Relaxed structures: Pm-3m Ti3AlN(100) on Pm-3m Ti3InN(100)

1 cell of Ti3AlN(100) on 1 of Ti3InN(100), with [001] along [010]; the film is strained by +1.7% and +1.7% in the plane and −1.5% along its normal. The learned potential PET-MAD placed the film on the substrate, for up to three pairs of terminations. DFT then relaxed up to 6 Å on each side of the interface, with the rest of the substrate held and the rest of the film rigid, and the same atoms of each slab alone.

The interface (3 Al, 3 In, 6 N and 18 Ti atoms), relaxed in r2SCAN+rVV10:
30
Lattice="4.1785 0 0 0 4.1785 0 0 0 35.84" pbc="T T F"
In 4.177 4.176 6.565
Ti 2.088 2.089 6.753
Ti 2.091 0.002 8.686
Ti 4.174 2.088 8.682
N 2.086 2.091 8.806
In 0.001 0.003 10.832
Ti 2.092 2.092 10.843
Ti 2.092 0.001 12.91
Ti 0.003 2.09 12.904
N 2.092 2.091 12.928
Ti 2.094 2.087 14.999
In 0.004 4.177 15.032
N 2.094 2.085 17.056
Ti 2.094 4.174 17.153
Ti 0.004 2.085 17.274
Ti 2.094 2.084 19.156
N 0.004 2.084 19.301
Ti 0.004 4.174 19.287
Ti 0.005 2.083 21.317
Al 2.094 4.173 21.303
N 0.004 2.084 23.341
Ti 2.094 2.083 23.343
Ti 0.005 4.173 23.317
Al 2.093 4.172 25.339
Ti 0.005 2.083 25.357
Ti 0.004 4.171 27.35
N 0.001 2.082 27.378
Ti 2.089 2.079 27.351
Ti 0.003 2.079 29.345
Al 2.093 4.171 29.267

The strained slab of Pm-3m Ti3AlN(100) alone (3 Al, 3 N and 9 Ti atoms), relaxed in r2SCAN+rVV10:
15
Lattice="4.1785 0 0 0 4.1785 0 0 0 24" pbc="T T F"
N 0.004 2.078 6.924
Ti 2.093 2.079 7.245
Ti 0.003 4.167 7.244
Ti 0.004 2.079 9.072
Al 2.093 4.168 9.057
N 0.003 2.081 11.072
Ti 2.093 2.078 11.071
Ti 0.004 4.17 11.073
Ti 0.004 2.079 13.095
Al 2.092 4.168 13.076
N 0 2.078 15.116
Ti 2.088 2.076 15.088
Ti 0.004 4.168 15.087
Al 2.093 4.167 17.005
Ti 0.002 2.075 17.083

The interface (3 Al, 3 In, 6 N and 18 Ti atoms), relaxed in r2SCAN+rVV10:
30
Lattice="4.1785 0 0 0 4.1785 0 0 0 35.84" pbc="T T F"
In 4.177 4.176 6.588
Ti 2.088 2.089 6.777
Ti 2.091 0.002 8.709
Ti 4.174 2.088 8.706
N 2.086 2.091 8.829
In 0.001 0.003 10.855
Ti 2.092 2.092 10.866
N 2.091 2.089 12.919
Ti 2.091 0 12.963
Ti 0.002 2.09 12.962
Ti 2.091 2.088 14.992
In 0.001 4.177 15.039
N 2.091 2.086 16.995
Ti 0.002 2.086 17.195
Ti 2.09 4.176 17.194
Ti 2.09 2.084 19.059
Al 0.001 4.174 19.09
Ti 0.001 2.083 21.082
N 2.09 2.084 21.069
Ti 2.09 4.173 21.081
Ti 2.09 2.082 23.087
Al 0.001 4.172 23.096
N 2.09 2.085 25.101
Ti 4.178 2.081 25.091
Ti 2.091 4.174 25.091
Ti 2.089 2.086 27.111
Al 0.002 4.174 27.119
Ti 4.178 2.084 28.941
Ti 2.089 4.171 28.939
N 2.092 2.081 29.267

The strained slab of Pm-3m Ti3AlN(100) alone (3 Al, 3 N and 9 Ti atoms), relaxed in r2SCAN+rVV10:
15
Lattice="4.1785 0 0 0 4.1785 0 0 0 24" pbc="T T F"
Ti 2.089 2.076 6.893
Al 0 4.167 6.942
Ti 0 2.077 8.933
N 2.09 2.078 8.864
Ti 2.089 4.167 8.933
Ti 2.089 2.077 10.893
Al 0 4.167 10.904
N 2.09 2.08 12.919
Ti 4.177 2.076 12.909
Ti 2.091 4.169 12.909
Ti 2.089 2.081 14.928
Al 0.002 4.169 14.936
Ti 4.178 2.079 16.759
Ti 2.088 4.166 16.757
N 2.092 2.076 17.084

The interface (3 Al, 3 In, 6 N and 18 Ti atoms), relaxed in r2SCAN+rVV10:
30
Lattice="4.1785 0 0 0 4.1785 0 0 0 35.84" pbc="T T F"
N 2.089 2.086 6.62
Ti 4.175 2.089 6.873
Ti 2.086 4.175 6.874
Ti 2.086 2.091 8.848
In 4.176 0.002 8.862
Ti 2.089 0.003 10.929
Ti 4.171 2.086 10.928
N 2.084 2.092 10.954
Ti 2.086 2.087 13.016
In 4.176 4.176 13.012
N 2.086 2.087 15.076
Ti 4.175 2.085 15.106
Ti 2.087 4.175 15.105
Ti 2.087 2.084 17.148
In 4.176 4.173 17.183
N 2.087 2.083 19.151
Ti 4.176 2.083 19.333
Ti 2.086 4.172 19.333
Ti 2.086 2.082 21.212
Al 4.175 4.172 21.235
N 2.084 2.083 23.235
Ti 4.174 2.081 23.214
Ti 2.086 4.172 23.215
Al 4.173 4.171 25.239
Ti 2.085 2.082 25.257
Ti 2.084 4.17 27.25
N 2.081 2.08 27.279
Ti 4.169 2.078 27.251
Ti 2.082 2.077 29.246
Al 4.173 4.17 29.168
